Relaxed crystal structures

NdTeF (P4/nmm), relaxed in HSE06:
{"group": "P4/nmm", "origin": 2, "cell": {"a": 4.194, "c": 7.6}, "sites": [["Nd", "2c", 0.25, 0.25, 0.1984], ["Te", "2c", 0.25, 0.25, 0.6417], ["F", "2a", 0.75, 0.25, 0]]}

NdTeCl (P4/nmm), relaxed in HSE06:
{"group": "P4/nmm", "origin": 2, "cell": {"a": 4.46, "c": 8.21}, "sites": [["Nd", "2c", 0.25, 0.25, 0.2398], ["Te", "2c", 0.25, 0.25, 0.6346], ["Cl", "2a", 0.75, 0.25, 0]]}

LaTeCl (P4/nmm), relaxed in HSE06:
{"group": "P4/nmm", "origin": 2, "cell": {"a": 4.54, "c": 8.295}, "sites": [["La", "2c", 0.25, 0.25, 0.2409], ["Te", "2c", 0.25, 0.25, 0.6373], ["Cl", "2a", 0.75, 0.25, 0]]}

NaLiTe (P4/nmm), relaxed in HSE06:
{"group": "P4/nmm", "origin": 2, "cell": {"a": 4.52, "c": 7.321}, "sites": [["Na", "2c", 0.25, 0.25, 0.655], ["Te", "2c", 0.25, 0.25, 0.2245], ["Li", "2a", 0.75, 0.25, 0]]}

Li2Te (P4/nmm), relaxed in r2SCAN:
{"group": "P4/nmm", "origin": 2, "cell": {"a": 4.299, "c": 7.021}, "sites": [["Li", "2c", 0.25, 0.25, 0.6435], ["Te", "2c", 0.25, 0.25, 0.2474], ["Li", "2a", 0.75, 0.25, 0]]}

Li2Te (P4/nmm), relaxed in HSE06:
{"group": "P4/nmm", "origin": 2, "cell": {"a": 4.274, "c": 6.967}, "sites": [["Li", "2c", 0.25, 0.25, 0.6457], ["Te", "2c", 0.25, 0.25, 0.2483], ["Li", "2a", 0.75, 0.25, 0]]}

CsHTe (P4/nmm), relaxed in HSE06:
{"group": "P4/nmm", "origin": 2, "cell": {"a": 7.002, "c": 4.427}, "sites": [["H", "2c", 0.25, 0.25, 0.8288], ["Te", "2c", 0.25, 0.25, 0.4521], ["Cs", "2a", 0.75, 0.25, 0]]}

Li2Te (Pnma), relaxed in HSE06:
{"group": "Pnma", "cell": {"a": 7.151, "b": 4.318, "c": 8.204}, "sites": [["Te", "4c", 0.253, 0.25, 0.1136], ["Li", "4c", 0.1383, 0.25, 0.4319], ["Li", "4c", 0.0256, 0.25, 0.8327]]}
